Relaxed point defects in Cu2MgP2S6 (R3)

Each is one defect in a periodic cell, named by the atoms that it adds and removes. Nearby atoms may have rearranged, and its site needn't be the most stable one. Unless it was free, the lattice is the bulk crystal's, which may come from another functional.

One interstitial Cu atom (Cu11Mg5P10S30, charge -1), loosely relaxed in r2SCAN+rVV10:
56
Lattice="-6.1042 -3.5243 6.6085 -9.1563 5.2864 0 -6.1042 -7.0485 -6.6085" pbc="T T T"
P -9.112 -5.333 -6.456
Mg -12.191 -3.638 -5.305
P -9.151 -5.326 -4.232
Cu -9.106 -1.809 -4.104
Cu -15.196 -1.839 -4.041
S -13.01 -1.8 -3.782
S -7.148 -5.222 -3.712
S -4.082 -3.802 -3.722
S -9.995 -7.07 -3.6
S -13.334 -5.203 -3.614
S -16.343 -3.697 -3.599
S -10.195 -3.693 -3.646
Cu -7.39 -5.584 -1.569
S -11.485 -5.137 -0.633
S -7.944 -3.027 -0.642
S -11.064 -8.734 -0.504
S -17.518 -5.669 -0.468
S -11.231 -1.833 -0.493
S -14.128 -7.219 -0.393
S -14.376 -3.324 -0.424
S -4.916 -1.859 -0.387
S -8.319 0.002 -0.415
S -2.135 -0.038 -0.393
S -14.415 0.08 -0.393
S -4.959 1.803 -0.423
S -11.105 1.954 -0.435
S -8.014 3.337 -0.41
Cu -15.342 -5.347 -0.197
P -18.103 -3.659 -0.221
Cu -12.225 0.084 -0.165
Cu -9.399 -4.583 -0.1
Cu -6.125 -0.037 -0.071
P -12.382 -3.453 0.03
S -8.33 -6.461 0.219
P -6.095 -3.414 0.163
P -9.159 1.775 0.15
Mg -11.976 -7.045 1.106
Mg -9.228 -1.736 1.225
Mg -3.007 -1.756 1.314
Mg -15.353 -1.671 1.371
P -18.247 -3.6 2.082
Cu -9.062 -5.419 2.279
P -12.217 -3.55 2.252
P -6.132 -3.499 2.419
P -9.17 1.731 2.381
Cu -12.229 -0.015 2.606
Cu -6.071 -0.009 2.644
S -10.235 -3.519 2.741
S -13.019 -5.337 2.802
S -16.348 -3.476 2.876
S -7.231 -1.867 2.944
S -10.042 -0.027 2.944
S -13.31 1.894 2.924
S -13.27 -1.945 2.959
S -16.097 0.096 3.146
Cu -15.194 1.729 6.466

One interstitial Cu atom (Cu11Mg5P10S30, charge -3), loosely relaxed in r2SCAN+rVV10:
56
Lattice="-6.1042 -3.5243 6.6085 -9.1563 5.2864 0 -6.1042 -7.0485 -6.6085" pbc="T T T"
P -9.124 -5.391 -6.511
Mg -12.202 -3.663 -5.401
P -9.162 -5.365 -4.298
Cu -15.183 -1.854 -4.085
S -7.147 -5.242 -3.782
S -10.262 -3.761 -3.82
S -4.033 -3.756 -3.77
S -12.999 -1.798 -3.825
S -13.282 -5.244 -3.708
S -9.949 -7.105 -3.589
S -16.282 -3.744 -3.633
Cu -9.087 -1.874 -3.329
Cu -7.304 -4.926 -1.565
S -8.39 -2.869 -1.313
S -11.634 -5.156 -0.693
S -11.049 -8.701 -0.484
S -17.497 -5.628 -0.459
S -11.338 -1.813 -0.54
S -8.311 0.023 -0.524
S -4.961 1.76 -0.512
S -14.14 -7.255 -0.413
Cu -9.535 -4.543 -0.408
S -14.457 -3.34 -0.393
S -2.153 -0.104 -0.414
S -11.107 1.96 -0.432
S -8.022 3.369 -0.434
S -14.409 0.09 -0.282
Cu -15.328 -5.385 -0.187
P -18.08 -3.604 -0.206
S -5.02 -1.947 -0.185
Cu -6.139 -0.068 -0.085
Cu -12.244 0.126 -0.132
P -12.444 -3.43 -0.012
S -8.31 -6.314 0.055
P -9.144 1.774 0.102
P -6.296 -3.494 0.412
Mg -9.012 -1.939 0.954
Mg -12.008 -7.033 1.115
Mg -15.391 -1.617 1.344
Mg -3.056 -1.865 1.373
Cu -8.966 -5.361 2.07
P -18.218 -3.582 2.09
P -12.166 -3.542 2.182
P -9.125 1.679 2.319
P -5.961 -3.569 2.562
S -10.167 -3.489 2.625
Cu -12.152 -0.033 2.606
Cu -6.033 -0.084 2.662
S -12.958 -5.303 2.759
S -9.945 -0.119 2.79
S -16.319 -3.493 2.876
S -13.223 -1.953 2.921
S -7.158 -1.94 3.037
S -16.061 0.03 3.219
S -13.165 1.849 3.194
Cu -6.056 -3.523 6.443

One interstitial Cu atom (Cu11Mg5P10S30, charge -2, atomic moments summing to 0.6 μB), loosely relaxed in r2SCAN+rVV10:
56
Lattice="-6.1042 -3.5243 6.6085 -9.1563 5.2864 0 -6.1042 -7.0485 -6.6085" pbc="T T T"
P -9.138 -5.358 -6.455
Mg -12.2 -3.636 -5.3
P -9.153 -5.334 -4.237
Cu -15.182 -1.848 -4.035
Cu -9.09 -1.801 -4.049
S -12.998 -1.774 -3.776
S -7.139 -5.227 -3.745
S -4.053 -3.758 -3.74
S -10.198 -3.693 -3.672
S -9.981 -7.065 -3.56
S -13.309 -5.217 -3.628
S -16.312 -3.715 -3.597
Cu -7.309 -5.495 -1.58
S -8.099 -2.966 -0.959
S -11.532 -5.148 -0.642
S -11.085 -8.733 -0.467
S -11.266 -1.827 -0.517
S -8.333 0.022 -0.464
S -14.143 -7.247 -0.396
S -17.51 -5.655 -0.431
S -14.401 -3.338 -0.402
S -2.184 -0.078 -0.368
S -14.417 0.077 -0.361
S -4.987 1.787 -0.414
S -11.123 1.962 -0.403
S -8.027 3.361 -0.389
Cu -9.418 -4.566 -0.27
S -5.01 -1.921 -0.279
Cu -15.334 -5.368 -0.166
P -18.115 -3.64 -0.215
Cu -12.238 0.096 -0.156
Cu -6.15 -0.058 -0.054
P -12.399 -3.444 0.016
P -9.163 1.781 0.15
S -8.331 -6.415 0.17
P -6.277 -3.474 0.239
Mg -11.993 -7.031 1.124
Mg -9.137 -1.816 1.111
Mg -3.08 -1.828 1.381
Mg -15.356 -1.606 1.365
P -18.239 -3.571 2.083
Cu -8.994 -5.367 2.194
P -12.188 -3.527 2.229
P -9.147 1.71 2.374
P -6.009 -3.544 2.465
Cu -12.183 0.01 2.649
S -10.204 -3.5 2.709
Cu -6.062 -0.045 2.671
S -12.992 -5.308 2.8
S -16.335 -3.455 2.863
S -13.242 -1.924 2.938
S -9.984 -0.072 2.892
S -7.192 -1.915 2.955
S -16.064 0.07 3.201
S -13.216 1.899 3.157
Cu -15.243 1.737 6.476

One interstitial P atom (Cu10Mg5P11S30, charge +1), relaxed in r2SCAN+rVV10:
56
Lattice="-6.1042 -3.5243 6.6085 -9.1563 5.2864 0 -6.1042 -7.0485 -6.6085" pbc="T T T"
P -9.145 -5.3 -6.581
Mg -12.175 -3.669 -5.563
P -9.14 -5.315 -4.348
Cu -9.19 -1.723 -4.076
S -13.292 -5.437 -3.966
Cu -15.137 -1.762 -3.87
S -16.331 -3.681 -3.798
S -10.207 -3.682 -3.76
S -9.946 -7.07 -3.713
S -7.174 -5.159 -3.734
S -13.154 -2.692 -3.469
P -13.245 -0.782 -2.897
S -8.362 -0.004 -0.6
S -11.172 1.928 -0.577
S -4.98 1.88 -0.6
S -8.083 3.38 -0.553
S -14.174 -7.178 -0.518
S -11.413 -5.231 -0.545
S -17.229 -1.878 -0.526
S -11.132 -1.887 -0.484
S -2.19 -0.01 -0.526
S -11.153 -8.659 -0.436
S -17.481 -5.258 -0.448
S -14.23 -3.356 -0.379
S -8.128 -3.363 -0.419
S -5.076 -1.87 -0.448
Cu -12.257 0.007 -0.264
S -14.49 0.084 -0.313
Cu -15.285 -5.294 -0.171
Cu -9.215 -5.29 -0.168
Cu -6.173 0.034 -0.219
P -9.211 1.754 -0.032
P -18.338 -3.486 0.065
P -12.248 -3.494 0.102
P -6.189 -3.448 0.199
Mg -12.248 -6.945 1.172
Mg -3.076 -1.776 1.157
Mg -9.167 -1.707 1.215
Mg -15.284 -1.696 1.267
P -9.159 1.705 2.188
P -12.237 -3.458 2.33
P -18.254 -3.179 2.266
P -6.127 -3.468 2.414
Cu -5.973 -0.2 2.44
Cu -9.063 -4.956 2.499
Cu -12.261 0.052 2.543
S -10.193 -6.806 2.713
S -10.082 0.031 2.841
S -13.097 -5.222 2.909
S -16.331 -3.303 2.9
S -10.315 -3.23 2.949
S -13.329 -1.845 2.917
S -13.313 1.955 2.927
S -7.245 -1.891 3.012
S -16.102 0.052 2.983
Cu -6.104 -3.537 6.415

One interstitial P atom (Cu10Mg5P11S30, charge +3), loosely relaxed in r2SCAN+rVV10:
56
Lattice="-6.1042 -3.5243 6.6085 -9.1563 5.2864 0 -6.1042 -7.0485 -6.6085" pbc="T T T"
P -9.209 -5.292 -6.539
Mg -12.27 -3.571 -5.358
P -9.258 -5.253 -4.281
P -12.21 -0.104 -4.259
Cu -15.202 -1.862 -4.031
Cu -9.23 -1.757 -3.991
S -7.088 -5.197 -3.941
S -13.321 -5.182 -3.66
S -9.976 -7.024 -3.629
S -16.354 -3.695 -3.634
S -10.27 -3.659 -3.591
S -13.064 -1.789 -3.567
S -10.314 0.15 -3.598
P -6.125 -3.595 -2.611
S -11.086 -8.754 -0.562
S -14.254 -7.206 -0.59
S -11.311 -5.213 -0.572
S -14.401 0.031 -0.491
S -8.345 -0.005 -0.484
S -11.14 1.923 -0.456
S -8.069 3.366 -0.461
S -17.449 -5.329 -0.416
S -14.165 -3.377 -0.439
S -8.059 -3.416 -0.43
S -17.212 -1.935 -0.412
S -11.096 -1.873 -0.441
S -5.044 -1.901 -0.436
S -2.231 -0.005 -0.441
S -5.067 1.88 -0.44
Cu -15.26 -5.283 -0.175
Cu -12.219 0.002 -0.151
Cu -9.146 -5.319 -0.129
Cu -6.165 -0.02 -0.115
P -18.319 -3.575 0.091
P -12.196 -3.501 0.077
P -9.184 1.758 0.11
P -6.109 -3.524 0.228
Mg -12.229 -7.043 0.817
Mg -15.268 -1.817 1.261
Mg -3.01 -1.77 1.275
Mg -9.156 -1.698 1.266
P -12.146 -3.467 2.329
P -9.162 1.737 2.347
P -6.087 -3.54 2.433
Cu -9.124 -5.209 2.643
Cu -12.212 -0.043 2.61
Cu -6.071 -0.009 2.626
S -10.301 -7.096 2.714
S -13.132 -5.373 2.687
S -10.261 -3.37 3.022
S -13.315 -1.948 2.957
S -7.177 -1.906 2.961
S -16.103 -0.033 2.955
S -10.029 -0.006 2.953
S -13.289 1.856 2.951
Cu -6.141 -3.564 6.427

One interstitial P atom (Cu10Mg5P11S30, charge +5), loosely relaxed in r2SCAN+rVV10:
56
Lattice="-6.1042 -3.5243 6.6085 -9.1563 5.2864 0 -6.1042 -7.0485 -6.6085" pbc="T T T"
P -9.167 -5.248 -6.432
Mg -12.151 -3.583 -5.336
P -15.549 -1.835 -5.264
P -12.293 0.045 -4.255
P -9.265 -5.367 -4.213
Cu -9.222 -1.75 -4.116
S -16.319 -3.471 -3.891
S -7.164 -5.482 -3.802
S -10.128 -7.115 -3.672
S -13.345 -5.154 -3.698
S -4.236 -3.634 -3.672
S -13.245 -1.714 -3.728
S -10.197 -3.693 -3.579
S -10.37 0.077 -3.62
Cu -14.85 -1.306 -2.13
S -11.431 -5.255 -0.578
S -8.145 -3.355 -0.623
S -11.157 -1.892 -0.586
S -8.34 0.071 -0.594
S -11.187 1.956 -0.553
S -11.13 -8.751 -0.479
S -17.484 -5.248 -0.479
S -14.263 -3.297 -0.542
S -5.084 -1.893 -0.542
S -17.242 -1.848 -0.472
S -4.974 1.851 -0.506
S -14.188 -7.179 -0.44
S -14.39 0.018 -0.359
S -8.198 3.553 -0.258
Cu -15.262 -5.257 -0.232
Cu -9.24 -5.26 -0.202
Cu -12.183 0.013 -0.235
Cu -6.175 -0.006 -0.167
S -1.971 0.043 -0.245
P -12.269 -3.492 0.028
P -6.236 -3.483 0.028
P -9.251 1.772 0.011
P -18.329 -3.47 0.12
Mg -12.202 -6.911 1.175
Mg -3.216 -1.787 1.159
Mg -9.243 -1.729 1.176
Mg -15.339 -1.778 1.325
P -9.145 1.782 2.231
P -12.298 -3.519 2.273
P -6.294 -3.532 2.256
Cu -9.278 -5.254 2.536
Cu -12.218 -0.106 2.476
Cu -6.195 -0.029 2.585
S -13.403 1.779 2.748
S -13.146 -5.291 2.865
S -7.099 -5.279 2.906
S -10.359 -3.37 2.868
S -13.379 -1.925 2.937
S -7.313 -1.903 2.922
S -10.082 0.146 2.956
Cu -13.685 1.694 4.93

One interstitial P atom (Cu10Mg5P11S30, charge -1), loosely relaxed in r2SCAN+rVV10:
56
Lattice="-6.1042 -3.5243 6.6085 -9.1563 5.2864 0 -6.1042 -7.0485 -6.6085" pbc="T T T"
P -9.279 -5.244 -6.561
Mg -12.095 -3.504 -5.167
P -9.07 -5.322 -4.359
P -12.183 0.009 -4.237
Cu -9.141 -1.785 -4.047
Cu -15.207 -1.864 -3.912
S -9.931 -7.077 -3.741
S -13.266 -5.268 -3.655
S -7.126 -5.22 -3.718
S -16.332 -3.812 -3.664
S -4.108 -3.64 -3.688
S -10.137 -3.72 -3.617
S -12.99 -1.684 -3.47
S -10.989 -8.46 -0.583
S -8.479 -0.405 -0.568
S -5.923 2.057 -0.638
S -11.33 -5.336 -0.481
S -8.032 -3.483 -0.457
S -14.14 -3.413 -0.49
S -17.12 -1.935 -0.469
S -4.997 -1.895 -0.47
S -14.373 -0.02 -0.508
S -2.194 0.058 -0.514
S -11.117 1.821 -0.507
S -14.107 -7.189 -0.419
S -17.412 -5.303 -0.399
S -11.075 -1.983 -0.429
Cu -6.283 -0.115 -0.277
Cu -9.137 -5.372 -0.153
Cu -15.222 -5.317 -0.183
Cu -12.195 -0.086 -0.176
P -9.144 1.44 -0.087
Cu -12.327 -10.059 -0.022
P -12.194 -3.588 0.083
P -6.068 -3.555 0.084
P -18.259 -3.526 0.119
S -8.206 4.017 0.542
Mg -12.19 -7.084 1.233
Mg -15.225 -1.784 1.192
Mg -2.941 -1.735 1.173
Mg -9.146 -1.912 1.308
P -9.059 1.71 2.2
P -12.193 -3.596 2.306
P -6.043 -3.555 2.308
Cu -12.133 -0.044 2.536
Cu -6.007 -0.048 2.497
Cu -9.118 -5.276 2.57
S -13.275 -1.943 2.814
S -9.947 -0.047 2.846
S -13.06 -5.327 2.918
S -16.316 -3.394 2.888
S -7.121 -1.934 2.894
S -16.095 -0.016 2.863
S -13.248 1.848 2.868
S -10.277 -3.439 2.987
P -13.965 -0.699 5.45

One interstitial P atom (Cu10Mg5P11S30, charge -3), loosely relaxed in r2SCAN+rVV10:
56
Lattice="-6.1042 -3.5243 6.6085 -9.1563 5.2864 0 -6.1042 -7.0485 -6.6085" pbc="T T T"
P -9.193 -5.211 -6.414
Mg -12.319 -3.499 -5.416
S -6.687 -5.58 -4.586
P -12.165 0.073 -4.247
P -9.354 -5.105 -4.133
Cu -14.876 -2.15 -4.074
Cu -9.402 -1.857 -3.91
S -10.031 -6.992 -3.69
S -13.347 -5.18 -3.712
S -16.342 -3.702 -3.657
S -10.687 -3.667 -3.625
S -7.354 -2.571 -3.598
S -12.852 -1.693 -3.507
P -7.58 -4.597 -2.916
P -6.121 -3.634 -1.072
S -10.996 -8.642 -0.635
S -4.985 -1.893 -0.581
S -14.215 -7.156 -0.529
S -8.291 0.049 -0.471
S -11.112 1.956 -0.474
S -17.382 -5.26 -0.392
S -11.333 -5.18 -0.419
S -17.147 -1.882 -0.404
S -11.01 -1.862 -0.359
S -2.306 0.056 -0.438
S -5.047 1.939 -0.431
S -8.118 3.463 -0.412
S -14.114 -3.312 -0.307
S -14.293 -0.033 -0.337
S -8.039 -3.401 -0.223
Cu -6.088 -0.03 -0.199
Cu -9.145 -5.299 -0.079
Cu -12.122 0.024 -0.076
Cu -15.187 -5.237 0.011
P -18.27 -3.5 0.114
P -9.176 1.788 0.124
P -12.153 -3.426 0.298
Mg -12.122 -6.992 1.059
Mg -3.158 -1.785 1.256
Mg -8.99 -1.722 1.372
Mg -15.217 -1.606 1.402
P -6.037 -3.468 2.155
P -9.189 1.719 2.361
P -12.195 -3.532 2.506
Cu -6.118 -0.023 2.589
Cu -12.218 0.126 2.613
Cu -9.033 -5.165 2.68
S -10.167 -7.064 2.841
S -16.303 -3.359 2.924
S -10.183 -3.303 2.95
S -10.042 -0.014 2.922
S -13.23 -1.787 2.986
S -13.263 2.002 3.025
S -7.136 -1.898 3.073
S -16.027 0.083 3.067
Cu -6.168 -3.419 6.409

One interstitial P atom (Cu10Mg5P11S30, charge +2, atomic moments summing to 0.6 μB), loosely relaxed in r2SCAN+rVV10:
56
Lattice="-6.1042 -3.5243 6.6085 -9.1563 5.2864 0 -6.1042 -7.0485 -6.6085" pbc="T T T"
P -9.226 -5.286 -6.563
Mg -12.252 -3.56 -5.407
P -9.311 -5.261 -4.329
P -12.164 -0.107 -4.303
Cu -15.141 -1.95 -4.129
Cu -9.164 -1.759 -4.063
S -7.063 -5.321 -3.88
S -10.04 -7.023 -3.66
S -13.324 -5.174 -3.693
S -10.278 -3.628 -3.664
S -16.361 -3.705 -3.646
S -13.023 -1.796 -3.615
P -5.87 -4.13 -2.597
S -11.34 -5.222 -0.563
S -11.124 -8.698 -0.496
S -14.237 -7.189 -0.544
S -17.467 -5.301 -0.485
S -14.178 -3.347 -0.495
S -11.088 -1.877 -0.486
S -8.342 0.006 -0.481
S -2.247 -0.005 -0.452
S -11.143 1.937 -0.454
S -5.071 1.911 -0.522
S -8.082 3.383 -0.465
S -8.066 -3.398 -0.381
S -17.229 -1.906 -0.427
S -5.031 -1.87 -0.36
S -14.356 0.043 -0.309
Cu -15.27 -5.259 -0.205
Cu -9.173 -5.298 -0.101
Cu -12.164 0.002 -0.095
Cu -6.16 0.019 -0.129
P -18.328 -3.555 0.068
P -12.215 -3.485 0.054
P -9.189 1.764 0.103
P -6.128 -3.466 0.268
Mg -12.263 -6.965 0.965
Mg -15.288 -1.824 1.269
Mg -3.05 -1.769 1.291
Mg -9.17 -1.725 1.265
P -12.216 -3.486 2.287
P -9.17 1.735 2.337
P -6.109 -3.521 2.471
Cu -12.225 -0.003 2.635
Cu -6.131 -0.025 2.607
Cu -9.126 -5.174 2.651
S -10.215 -7.12 2.755
S -13.085 -5.289 2.794
S -13.33 -1.908 2.913
S -10.036 -0.007 2.933
S -16.378 -3.401 2.973
S -10.304 -3.352 2.956
S -7.22 -1.907 3.02
S -16.113 -0.022 2.986
S -13.313 1.888 3.01
Cu -6.151 -3.542 6.401

One interstitial P atom (Cu10Mg5P11S30, charge +6, atomic moments summing to 0.8 μB), loosely relaxed in r2SCAN+rVV10:
56
Lattice="-6.1042 -3.5243 6.6085 -9.1563 5.2864 0 -6.1042 -7.0485 -6.6085" pbc="T T T"
P -9.128 -5.278 -6.452
Mg -12.085 -3.598 -5.328
P -15.35 -1.795 -5.326
P -12.304 0.054 -4.269
P -9.203 -5.375 -4.231
Cu -9.209 -1.741 -4.094
S -7.133 -5.425 -3.79
S -16.188 -3.371 -3.842
S -13.333 -1.709 -3.836
S -13.279 -5.154 -3.663
S -4.223 -3.612 -3.7
S -10.087 -7.104 -3.646
S -10.146 -3.7 -3.585
S -10.397 0.059 -3.604
Cu -15.407 -1.639 -2.009
S -8.139 -3.342 -0.651
S -11.465 -5.279 -0.579
S -11.201 -1.914 -0.626
S -5.072 -1.896 -0.576
S -8.341 0.146 -0.578
S -14.163 -7.194 -0.452
S -8.159 -7.098 -0.453
S -17.49 -5.261 -0.526
S -14.306 -3.347 -0.492
S -14.444 -0.028 -0.521
S -4.947 1.82 -0.505
S -11.206 1.959 -0.474
S -11.19 -8.845 -0.412
S -1.952 0.044 -0.298
Cu -15.285 -5.316 -0.232
Cu -9.279 -5.189 -0.196
Cu -12.226 -0.004 -0.24
S -8.226 3.628 -0.211
Cu -6.173 -0.012 -0.139
P -12.284 -3.513 0.03
P -6.22 -3.499 -0.029
P -18.34 -3.513 0.114
P -9.274 1.798 0.105
Mg -9.243 -1.71 1.145
Mg -12.246 -6.887 1.218
Mg -3.212 -1.705 1.159
Mg -15.328 -1.776 1.336
P -6.269 -3.538 2.215
P -12.278 -3.505 2.282
P -9.096 1.808 2.329
Cu -9.242 -5.239 2.548
Cu -12.183 -0.08 2.494
Cu -6.15 -0.032 2.577
S -13.379 1.799 2.713
S -10.33 -3.355 2.848
S -13.133 -5.259 2.904
S -7.062 -5.273 2.908
S -13.354 -1.899 2.918
S -7.288 -1.897 2.857
S -10.052 0.16 3
Cu -13.673 1.691 4.883

One interstitial P atom (Cu10Mg5P11S30, charge -2, atomic moments summing to 0.6 μB), loosely relaxed in r2SCAN+rVV10:
56
Lattice="-6.1042 -3.5243 6.6085 -9.1563 5.2864 0 -6.1042 -7.0485 -6.6085" pbc="T T T"
P -9.276 -5.244 -6.573
Mg -12.171 -3.567 -5.127
P -9.076 -5.302 -4.373
P -12.186 0.013 -4.239
Cu -9.119 -1.764 -4.036
Cu -15.229 -1.846 -3.883
S -9.966 -7.04 -3.763
S -7.134 -5.185 -3.722
S -4.11 -3.628 -3.704
S -13.322 -5.228 -3.574
S -10.139 -3.692 -3.645
S -13.002 -1.666 -3.47
S -16.373 -3.708 -3.402
S -8.466 -0.531 -0.877
S -10.989 -8.48 -0.584
S -5.951 2.02 -0.615
S -11.33 -5.336 -0.494
S -14.151 -3.42 -0.473
S -17.123 -1.951 -0.451
S -11.084 -1.994 -0.47
S -4.965 -1.911 -0.451
S -14.352 -0.037 -0.487
S -2.187 0.048 -0.497
S -11.056 1.788 -0.481
S -14.1 -7.194 -0.437
S -17.436 -5.341 -0.362
S -8.012 -3.527 -0.44
Cu -6.316 -0.164 -0.322
Cu -15.238 -5.331 -0.192
Cu -12.171 -0.085 -0.164
Cu -9.142 -5.396 -0.137
P -9.05 1.279 -0.134
Cu -12.318 -10.069 0.007
P -12.197 -3.587 0.073
P -6.044 -3.563 0.086
P -18.26 -3.548 0.125
S -8.275 3.965 0.575
Mg -12.187 -7.087 1.208
Mg -15.223 -1.773 1.205
Mg -9.12 -1.802 1.214
Mg -2.813 -1.756 1.256
P -9.14 1.823 2.223
P -12.17 -3.579 2.289
P -6.037 -3.536 2.306
Cu -6.051 0.026 2.483
Cu -9.113 -5.266 2.566
Cu -12.128 -0.031 2.562
S -13.265 -1.94 2.81
S -7.123 -1.898 2.848
S -13.028 -5.325 2.88
S -16.319 -3.379 2.877
S -10.245 -3.403 2.926
S -16.09 0.006 2.881
S -9.949 -0.032 2.851
S -13.248 1.861 2.889
P -13.985 -0.737 5.457

One interstitial P atom (Cu10Mg5P11S30, charge -4, atomic moments summing to 0.6 μB), loosely relaxed in r2SCAN+rVV10:
56
Lattice="-6.1042 -3.5243 6.6085 -9.1563 5.2864 0 -6.1042 -7.0485 -6.6085" pbc="T T T"
P -9.079 -5.335 -6.39
Mg -12.209 -3.546 -5.289
S -6.805 -5.618 -4.709
P -12.202 0.098 -4.252
Cu -14.922 -2.163 -4.223
P -9.518 -4.945 -4.082
Cu -9.469 -1.871 -3.848
S -10.048 -6.923 -3.687
S -16.356 -3.708 -3.654
S -13.369 -5.189 -3.649
S -7.405 -2.59 -3.634
S -12.96 -1.62 -3.502
S -10.799 -3.583 -3.257
P -7.649 -4.64 -3.009
P -6.083 -3.603 -1.135
S -10.965 -8.669 -0.658
S -2.236 -0.049 -0.678
S -14.194 -7.201 -0.597
S -4.977 -1.863 -0.551
S -8.265 0.044 -0.454
S -11.075 1.947 -0.467
S -11.297 -5.185 -0.354
S -17.126 -1.902 -0.411
S -4.993 1.941 -0.384
S -17.344 -5.293 -0.318
S -8.016 -3.404 -0.263
S -14.102 -3.346 -0.286
S -11.017 -1.858 -0.319
S -14.284 -0.009 -0.329
S -8.044 3.446 -0.326
Cu -6.063 0.009 -0.182
Cu -9.1 -5.306 -0.071
Cu -12.116 0.036 -0.062
Cu -15.14 -5.3 0.036
P -18.255 -3.518 0.118
P -9.147 1.782 0.146
P -12.146 -3.436 0.335
Mg -12.199 -7.024 0.998
Mg -3.121 -1.68 1.203
Mg -8.978 -1.736 1.352
Mg -15.211 -1.611 1.384
P -6.031 -3.456 2.108
P -9.197 1.71 2.378
P -12.194 -3.525 2.54
Cu -6.121 -0.009 2.598
Cu -12.224 0.144 2.608
Cu -9.026 -5.156 2.679
S -10.204 -7.033 2.796
S -16.339 -3.344 2.927
S -10.051 -0.027 2.921
S -10.179 -3.287 2.953
S -7.134 -1.898 3.038
S -13.237 -1.772 2.987
S -16.011 0.087 3.037
S -13.251 2.039 2.965
Cu -6.149 -3.457 6.334

One interstitial S atom (Cu10Mg5P10S31, charge +2), loosely relaxed in r2SCAN+rVV10:
56
Lattice="-6.1042 -3.5243 6.6085 -9.1563 5.2864 0 -6.1042 -7.0485 -6.6085" pbc="T T T"
Mg -12.274 -3.517 -5.358
S -6.626 -6.767 -4.573
P -9.313 -5.246 -4.358
P -12.198 0.071 -4.277
Cu -9.198 -1.706 -4.123
S -7.279 -5.013 -3.778
S -10.015 -7.024 -3.699
S -13.312 -5.223 -3.672
S -10.283 -3.616 -3.704
S -4.202 -3.639 -3.723
S -12.735 -1.736 -3.487
S -16.412 -4.021 -3.344
Cu -14.754 -2.542 -2.848
S -11.35 -5.209 -0.658
S -11.121 -8.595 -0.582
S -8.059 -3.365 -0.605
S -14.208 -3.328 -0.635
S -11.091 -1.824 -0.551
S -14.414 0.04 -0.578
S -2.338 0.07 -0.645
S -14.217 -7.138 -0.52
S -17.249 -1.893 -0.513
S -5.024 -1.857 -0.524
S -8.343 0.075 -0.533
S -5.105 1.963 -0.521
S -17.523 -5.289 -0.432
S -11.157 1.965 -0.416
S -8.143 3.455 -0.357
Cu -9.164 -5.259 -0.229
Cu -15.318 -5.237 -0.232
Cu -12.235 0.037 -0.181
Cu -6.152 0.023 -0.207
P -12.183 -3.455 -0.057
P -15.354 -8.747 -0.001
P -6.117 -3.492 0.015
P -18.358 -3.514 0.081
P -9.211 1.783 0.15
Mg -12.141 -6.9 1.047
Mg -9.128 -1.801 1.107
Mg -15.28 -1.672 1.135
Mg -3.097 -1.701 1.215
P -12.241 -3.494 2.191
P -6.119 -3.522 2.251
P -9.154 1.593 2.39
Cu -9.157 -5.287 2.508
Cu -12.185 0.022 2.532
Cu -6.085 -0.037 2.518
S -13.108 -5.251 2.754
S -10.298 -3.414 2.783
S -16.332 -3.295 2.826
S -13.313 -1.877 2.8
S -7.209 -1.91 2.84
S -6.971 -5.272 2.858
S -10.005 -0.176 2.873
S -13.331 1.896 2.857
Cu -6.232 -3.408 6.415

One interstitial S atom (Cu10Mg5P10S31, charge +4), relaxed in r2SCAN+rVV10:
56
Lattice="-6.1042 -3.5243 6.6085 -9.1563 5.2864 0 -6.1042 -7.0485 -6.6085" pbc="T T T"
P -9.195 -5.291 -6.553
Mg -12.245 -3.505 -5.383
P -12.156 0.041 -4.352
P -9.345 -5.28 -4.317
Cu -9.376 -1.768 -4.193
Cu -15.135 -1.838 -4.08
S -7.174 -5.223 -3.831
S -10.047 -7.053 -3.662
S -13.332 -5.118 -3.658
S -16.366 -3.626 -3.684
S -10.308 -3.679 -3.594
S -13.005 -1.668 -3.638
S -6.9 -3.494 -2.735
S -11.031 -8.766 -0.594
S -11.291 -5.198 -0.606
S -14.177 -7.222 -0.527
S -17.37 -5.341 -0.489
S -14.108 -3.341 -0.456
S -17.126 -1.96 -0.541
S -8.3 0.001 -0.455
S -11.114 1.933 -0.51
S -5.051 1.905 -0.484
S -8.042 3.369 -0.492
S -5.067 -1.928 -0.438
S -11.044 -1.84 -0.407
S -14.397 0.01 -0.428
S -2.206 -0.002 -0.433
Cu -15.176 -5.274 -0.253
Cu -12.194 0.03 -0.181
Cu -9.15 -5.433 -0.118
S -8.109 -3.489 -0.125
Cu -6.113 -0.007 -0.078
P -18.236 -3.58 0.021
P -12.149 -3.478 0.063
P -9.168 1.769 0.092
P -6.072 -3.556 0.277
Mg -12.052 -7.063 0.866
Mg -3.05 -1.788 1.231
Mg -15.24 -1.75 1.246
Mg -9.111 -1.654 1.36
P -12.087 -3.403 2.335
P -9.166 1.796 2.324
S -13.269 -5.384 2.528
Cu -9.033 -5.175 2.548
P -6.035 -3.535 2.479
Cu -12.186 -0.007 2.591
Cu -6.153 0.025 2.624
S -10.176 -7.081 2.681
S -16.353 -3.337 2.936
S -13.277 -1.918 2.976
S -16.044 -0.016 3.03
S -10.019 0.062 2.986
S -13.246 1.876 3.013
S -10.242 -3.394 3.093
S -7.137 -1.911 3.055
Cu -6.106 -3.56 6.418
